Relaxed crystal structures

NdPt2H2 (P6/mmm), relaxed in r2SCAN:
{"group": "P6/mmm", "cell": {"a": 4.702, "c": 3.594}, "sites": [["Nd", "1a", 0, 0, 0], ["Pt", "2d", "1/3", "2/3", 0.5], ["H", "2c", "1/3", "2/3", 0]]}

La2Pt2In (P4/mbm), relaxed in r2SCAN:
{"group": "P4/mbm", "cell": {"a": 7.961, "c": 3.91}, "sites": [["La", "4h", 0.1731, 0.6731, 0.5], ["Pt", "4g", 0.3693, 0.8693, 0], ["In", "2a", 0, 0, 0]]}

Ca2Pt2Cd (Immm), relaxed in r2SCAN:
{"group": "Immm", "cell": {"a": 4.43, "b": 5.891, "c": 8.519}, "sites": [["Ca", "4j", 0.5, 0, 0.2984], ["Pt", "4h", 0, 0.2248, 0.5], ["Cd", "2a", 0, 0, 0]]}

BaMg2Pt2 (I4/mmm), relaxed in r2SCAN:
{"group": "I4/mmm", "cell": {"a": 4.362, "c": 11.923}, "sites": [["Ba", "2a", 0, 0, 0], ["Mg", "4d", 0, 0.5, 0.25], ["Pt", "4e", 0, 0, 0.3848]]}

Ba2Pt2H (Pmmn), relaxed in r2SCAN:
{"group": "Pmmn", "origin": 2, "cell": {"a": 4.748, "b": 4.95, "c": 11.417}, "sites": [["Ba", "2a", 0.25, 0.25, 0.1067], ["Ba", "2b", 0.25, 0.75, 0.4061], ["Pt", "2a", 0.25, 0.25, 0.7455], ["Pt", "2b", 0.25, 0.75, 0.6915], ["H", "2b", 0.25, 0.75, 0.0112]]}

Ba2Pt2H (P-6m2), relaxed in r2SCAN:
{"group": "P-6m2", "cell": {"a": 5.072, "c": 6.068}, "sites": [["Ba", "1c", "1/3", "2/3", 0], ["Ba", "1f", "2/3", "1/3", 0.5], ["Pt", "2g", 0, 0, 0.2861], ["H", "1a", 0, 0, 0]]}

Sr2Pt2H (P-6m2), relaxed in r2SCAN:
{"group": "P-6m2", "cell": {"a": 4.79, "c": 6.044}, "sites": [["Sr", "1c", "1/3", "2/3", 0], ["Sr", "1f", "2/3", "1/3", 0.5], ["Pt", "2g", 0, 0, 0.2852], ["H", "1a", 0, 0, 0]]}

Ra2Pt2H (P-6m2), relaxed in r2SCAN:
{"group": "P-6m2", "cell": {"a": 5.227, "c": 6.091}, "sites": [["Ra", "1c", "1/3", "2/3", 0], ["Ra", "1f", "2/3", "1/3", 0.5], ["Pt", "2g", 0, 0, 0.2864], ["H", "1a", 0, 0, 0]]}

BaPt2As2 (P4/nmm), relaxed in r2SCAN:
{"group": "P4/nmm", "origin": 2, "cell": {"a": 4.579, "c": 10.051}, "sites": [["Ba", "2c", 0.25, 0.25, 0.2527], ["Pt", "2a", 0.75, 0.25, 0], ["Pt", "2c", 0.25, 0.25, 0.6119], ["As", "2b", 0.75, 0.25, 0.5], ["As", "2c", 0.25, 0.25, 0.8765]]}

Ba2Pt2H (Pmmn), relaxed in r2SCAN:
{"group": "Pmmn", "origin": 2, "cell": {"a": 5.068, "b": 6.089, "c": 8.729}, "sites": [["Ba", "2a", 0.25, 0.25, 0.0691], ["Ba", "2b", 0.25, 0.75, 0.4044], ["Pt", "4e", 0.25, 0.5383, 0.7484], ["H", "2a", 0.25, 0.25, 0.7398]]}

Ba2Pt2H (Immm), relaxed in r2SCAN:
{"group": "Immm", "cell": {"a": 4.981, "b": 6.116, "c": 9.129}, "sites": [["Ba", "4j", 0.5, 0, 0.2991], ["Pt", "4h", 0, 0.2099, 0.5], ["H", "2b", 0, 0.5, 0.5]]}
